Relaxed structures: P21/c Ca3WO6(10-1) on P-43m Cu3TaTe4(110)

1 cell of Ca3WO6(10-1) on 1 of Cu3TaTe4(110), with [010] along [001]; the film is strained by +4.9% and +1.7% in the plane and −2.3% along its normal. The learned potential PET-MAD placed the film on the substrate, for up to three pairs of terminations. DFT then relaxed up to 6 Å on each side of the interface, with the rest of the substrate held and the rest of the film rigid, and the same atoms of each slab alone.

The interface (21 Ca, 18 Cu, 42 O, 6 Ta, 24 Te and 7 W atoms), relaxed in r2SCAN+rVV10:
118
Lattice="5.9073 0 0 0 8.3542 0 0 0 60.48" pbc="T T F"
Te 4.506 0.056 7.872
Cu 3.136 2.038 8.405
Te 1.46 6.197 10.005
Te 1.381 2.213 10.147
Cu 0.011 8.347 10.063
Ta 2.956 8.34 10.064
Te 4.481 4.18 12.087
Cu 2.918 6.252 12.143
Cu 2.976 2.077 12.182
Te 4.487 8.332 12.235
Te 1.424 2.014 14.25
Cu 0 4.177 14.25
Ta 2.954 4.177 14.25
Te 1.424 6.341 14.25
Te 4.484 0 16.264
Cu 2.954 2.089 16.338
Cu 2.954 6.266 16.338
Te 4.484 4.177 16.413
Cu 0 0 18.427
Ta 2.954 0 18.427
Te 1.424 2.163 18.427
Te 1.424 6.191 18.427
Te 4.484 4.177 20.441
Cu 2.954 2.089 20.516
Cu 2.954 6.266 20.516
Te 4.484 0 20.591
Te 1.424 2.014 22.604
Cu 0 4.177 22.604
Ta 2.954 4.177 22.604
Te 1.424 6.341 22.604
Te 4.484 0 24.618
Cu 2.954 2.089 24.693
Cu 2.954 6.266 24.693
Te 4.484 4.177 24.768
Cu 0 0 26.781
Ta 2.954 0 26.781
Te 1.424 2.163 26.781
Te 1.424 6.191 26.781
Te 4.486 4.142 28.732
Cu 2.989 6.245 28.834
Cu 2.943 2.067 28.878
Te 4.491 8.349 28.946
Cu 0.08 4.128 30.823
Ta 2.98 4.182 30.915
Te 1.42 6.332 30.871
Te 1.53 2.009 31.047
Cu 2.919 6.152 32.896
Te 4.607 4.146 33.029
O 3.053 8.101 33.508
O 0.242 8.238 34.114
O 1.681 6.034 34.681
Ca 4.463 1.135 34.896
W 1.849 7.965 34.899
Ca 1.951 3.789 34.988
O 2.166 1.476 35.408
Ca 5.291 6.078 35.438
O 3.601 7.558 36.014
O 3.757 4.333 36.188
O 0.921 7.658 36.635
O 0.542 4.348 36.681
O 5.17 1.983 37.009
Ca 2.325 6.01 37.488
Ca 1.572 1.566 37.707
W 4.857 3.772 37.663
Ca 4.89 7.983 37.817
O 4.606 5.652 38.258
O 3.282 3.159 38.578
O 2.958 0.097 38.834
O 5.904 3.447 39.236
O 0.317 0.283 39.469
O 1.596 6.196 39.761
Ca 4.517 1.83 40.252
Ca 1.925 3.842 40.371
W 1.924 8.02 40.371
Ca 5.239 5.856 40.486
O 2.252 1.49 40.976
O 3.531 7.4 41.272
O 3.856 4.234 41.498
O 0.899 7.609 41.934
O 0.576 4.445 42.163
O 5.207 1.998 42.457
Ca 2.285 5.99 42.948
W 4.877 3.824 43.064
Ca 4.876 7.999 43.067
Ca 1.56 1.659 43.182
O 4.55 5.647 43.671
O 3.27 3.21 43.964
O 2.948 0.042 44.196
O 5.904 3.411 44.626
O 0.317 0.248 44.859
O 1.596 6.161 45.151
Ca 4.517 1.795 45.642
Ca 1.925 3.807 45.761
W 1.924 7.984 45.761
Ca 5.239 5.821 45.876
O 2.252 1.455 46.366
O 3.531 7.365 46.662
O 3.856 4.198 46.888
O 0.88 7.573 47.287
O 0.564 4.42 47.642
O 5.182 2.006 47.933
Ca 4.846 8.034 48.318
W 4.846 3.872 48.482
Ca 2.267 6.148 48.48
Ca 1.563 1.526 48.604
O 4.549 5.683 49.052
O 3.181 3.259 49.328
O 2.947 8.309 49.493
O 0.248 0.104 50.135
O 5.69 3.441 50.195
Ca 4.419 1.527 50.719
O 1.671 6.124 50.688
Ca 1.796 3.844 50.962
Ca 5.287 6.527 51.127
W 1.958 8.088 51.328
O 2.155 1.615 51.459
O 3.613 7.774 52.003
O 0.822 7.687 52.624

The strained slab of P21/c Ca3WO6(10-1) alone (21 Ca, 42 O and 7 W atoms), relaxed in r2SCAN+rVV10:
70
Lattice="5.9073 0 0 0 8.3542 0 0 0 33.6" pbc="T T F"
O 3.017 8.332 7.242
O 0.231 8.22 7.869
O 1.713 6.033 8.416
W 1.889 7.912 8.542
Ca 4.465 1.118 8.732
Ca 2.047 3.786 8.89
Ca 5.344 6.112 9.144
O 2.179 1.518 9.187
O 4.05 4.209 9.675
O 3.611 7.547 9.728
O 0.904 7.688 10.378
O 0.662 4.381 10.523
O 5.202 1.959 10.809
Ca 2.289 6.11 11.254
Ca 1.576 1.497 11.389
W 4.907 3.768 11.384
Ca 4.911 7.963 11.547
O 4.577 5.634 11.934
O 3.284 3.221 12.231
O 2.969 0.069 12.574
O 5.907 3.441 12.971
O 0.32 0.278 13.204
O 1.598 6.191 13.496
Ca 4.519 1.825 13.987
Ca 1.927 3.837 14.106
W 1.926 8.015 14.105
Ca 5.241 5.851 14.221
O 2.254 1.485 14.711
O 3.533 7.395 15.007
O 3.858 4.229 15.233
O 0.901 7.604 15.669
O 0.579 4.44 15.898
O 5.209 1.993 16.192
Ca 2.287 5.985 16.683
W 4.88 3.818 16.799
Ca 4.878 7.994 16.802
Ca 1.562 1.654 16.916
O 4.553 5.641 17.406
O 3.272 3.205 17.699
O 2.95 0.036 17.931
O 5.907 3.406 18.361
O 0.32 0.243 18.594
O 1.598 6.155 18.886
Ca 4.519 1.789 19.377
Ca 1.927 3.801 19.496
W 1.926 7.979 19.495
Ca 5.241 5.816 19.611
O 2.254 1.449 20.101
O 3.533 7.359 20.397
O 3.858 4.193 20.623
O 0.882 7.568 21.022
O 0.567 4.415 21.377
O 5.184 2.001 21.668
Ca 4.848 8.028 22.052
W 4.848 3.867 22.216
Ca 2.269 6.143 22.215
Ca 1.566 1.521 22.339
O 4.552 5.678 22.787
O 3.183 3.253 23.063
O 2.949 8.303 23.228
O 0.25 0.099 23.87
O 5.692 3.436 23.93
O 1.673 6.119 24.423
Ca 4.421 1.522 24.454
Ca 1.798 3.839 24.697
Ca 5.29 6.522 24.862
W 1.96 8.082 25.062
O 2.157 1.61 25.194
O 3.615 7.768 25.738
O 0.824 7.682 26.359

The interface (21 Ca, 18 Cu, 42 O, 6 Ta, 24 Te and 7 W atoms), relaxed in r2SCAN+rVV10:
118
Lattice="5.9073 0 0 0 8.3542 0 0 0 60.48" pbc="T T F"
Te 4.506 0.056 7.702
Cu 3.136 2.038 8.234
Te 1.46 6.197 9.835
Cu 0.011 8.347 9.893
Ta 2.956 8.34 9.894
Te 1.381 2.213 9.976
Te 4.481 4.18 11.917
Cu 2.976 2.077 12.012
Cu 2.918 6.252 11.973
Te 4.487 8.332 12.065
Te 1.424 2.014 14.08
Cu 0 4.177 14.08
Ta 2.954 4.177 14.08
Te 1.424 6.341 14.08
Te 4.484 0 16.094
Cu 2.954 2.089 16.168
Te 4.484 4.177 16.243
Cu 2.954 6.266 16.168
Cu 0 0 18.257
Ta 2.954 0 18.257
Te 1.424 2.163 18.257
Te 1.424 6.191 18.257
Cu 2.954 2.089 20.346
Te 4.484 4.177 20.271
Cu 2.954 6.266 20.346
Te 4.484 0 20.42
Te 1.424 2.014 22.434
Cu 0 4.177 22.434
Ta 2.954 4.177 22.434
Te 1.424 6.341 22.434
Te 4.484 0 24.448
Cu 2.954 2.089 24.523
Cu 2.954 6.266 24.523
Te 4.484 4.177 24.598
Cu 0 0 26.611
Ta 2.954 0 26.611
Te 1.424 2.163 26.611
Te 1.424 6.191 26.611
Te 4.492 4.17 28.567
Cu 2.951 2.083 28.69
Cu 2.971 6.261 28.7
Te 4.489 0.002 28.775
Cu 0.055 4.149 30.68
Ta 2.975 4.166 30.744
Te 1.491 2.015 30.816
Te 1.429 6.339 30.805
Te 4.555 4.073 32.881
Cu 2.473 5.614 32.994
O 1.885 5.926 34.73
O 1.079 2.41 34.866
O 5.804 0.087 35.518
Ca 5.699 5.999 35.488
Ca 2.797 3.904 35.555
Ca 2.33 7.961 35.602
W 5.647 1.909 35.946
O 3.732 1.6 36.185
O 5.184 3.785 36.284
O 3.799 6.577 36.832
O 1.108 6.688 37.395
O 0.529 1.689 37.558
O 2.355 4.304 37.775
Ca 5.294 8.001 38.247
W 2.689 6.13 38.318
Ca 2.707 1.937 38.361
Ca 0.06 4.014 38.512
O 2.996 7.992 38.923
O 4.322 5.587 39.256
O 4.556 2.45 39.53
O 1.664 5.767 39.908
O 1.344 2.603 40.141
O 0.066 0.162 40.433
Ca 3.051 4.15 40.924
W 5.645 1.986 41.043
Ca 5.644 6.162 41.043
Ca 2.33 8.176 41.158
O 5.317 3.81 41.648
O 4.038 1.366 41.944
O 3.713 6.554 42.17
O 0.762 1.575 42.606
O 1.085 6.765 42.835
O 2.362 4.318 43.13
Ca 5.284 8.31 43.62
Ca 2.693 1.965 43.739
W 2.691 6.144 43.736
Ca 0.102 3.979 43.854
O 3.019 7.967 44.343
O 4.299 5.53 44.636
O 4.621 2.362 44.868
O 1.664 5.731 45.298
O 1.344 2.568 45.532
O 0.066 0.127 45.823
Ca 3.051 4.115 46.314
W 5.645 1.95 46.433
Ca 5.644 6.127 46.433
Ca 2.33 8.141 46.548
O 5.317 3.775 47.038
O 4.038 1.331 47.334
O 3.713 6.518 47.561
O 0.823 1.502 47.954
O 1.071 6.729 48.195
O 2.373 4.28 48.536
Ca 5.335 8.267 48.986
Ca 2.684 1.983 49.146
W 2.685 6.149 49.141
Ca 0.078 4.238 49.228
O 3.036 7.967 49.714
O 4.867 2.145 49.963
O 4.275 5.582 50.033
O 1.56 5.692 50.599
O 0.268 0.114 51.303
O 1.676 2.316 51.404
W 5.685 2.005 51.579
O 5.479 3.843 51.923
Ca 3.048 4.435 51.892
Ca 5.538 6.282 51.927
Ca 2.673 8.308 51.965
O 3.493 6.408 52.703
O 4.448 1.5 52.766

The strained slab of P21/c Ca3WO6(10-1) alone (21 Ca, 42 O and 7 W atoms), relaxed in r2SCAN+rVV10:
70
Lattice="5.9073 0 0 0 8.3542 0 0 0 32" pbc="T T F"
O 0.963 2.424 6.97
O 1.909 5.846 7.042
O 5.848 0.07 7.796
Ca 2.739 3.951 7.758
Ca 5.788 5.979 7.818
Ca 2.374 7.82 7.835
W 5.64 1.899 8.154
O 3.74 1.589 8.332
O 5.152 3.789 8.459
O 3.858 6.573 9.135
O 1.141 6.701 9.699
O 0.555 1.751 9.766
O 2.365 4.299 10.01
Ca 5.332 8.03 10.511
Ca 2.726 1.927 10.594
W 2.728 6.113 10.592
Ca 0.075 3.988 10.752
O 3.04 7.98 11.202
O 4.338 5.533 11.539
O 4.588 2.409 11.779
O 1.695 5.741 12.17
O 1.375 2.578 12.403
O 0.097 0.137 12.695
Ca 3.083 4.125 13.186
W 5.676 1.96 13.304
Ca 5.675 6.137 13.305
Ca 2.361 8.151 13.42
O 5.348 3.785 13.91
O 4.069 1.341 14.206
O 3.744 6.528 14.432
O 0.793 1.549 14.868
O 1.116 6.74 15.097
O 2.393 4.293 15.391
Ca 5.315 8.285 15.882
Ca 2.724 1.939 16.001
W 2.722 6.118 15.998
Ca 0.133 3.954 16.116
O 3.05 7.941 16.605
O 4.33 5.505 16.898
O 4.652 2.337 17.13
O 1.695 5.706 17.56
O 1.375 2.543 17.793
O 0.097 0.101 18.085
Ca 3.083 4.089 18.576
W 5.676 1.925 18.695
Ca 5.675 6.101 18.695
Ca 2.361 8.116 18.81
O 5.348 3.749 19.3
O 4.069 1.305 19.596
O 3.744 6.493 19.822
O 0.854 1.477 20.216
O 1.102 6.704 20.457
O 2.404 4.255 20.798
Ca 5.366 8.242 21.248
Ca 2.715 1.958 21.408
W 2.716 6.124 21.402
Ca 0.109 4.213 21.49
O 3.067 7.942 21.976
O 4.897 2.12 22.225
O 4.306 5.557 22.294
O 1.591 5.667 22.861
O 0.299 0.088 23.564
O 1.707 2.291 23.666
W 5.716 1.98 23.841
O 5.51 3.818 24.185
Ca 3.079 4.409 24.154
Ca 5.569 6.257 24.188
Ca 2.704 8.283 24.227
O 4.479 1.475 25.027
O 3.524 6.383 24.964
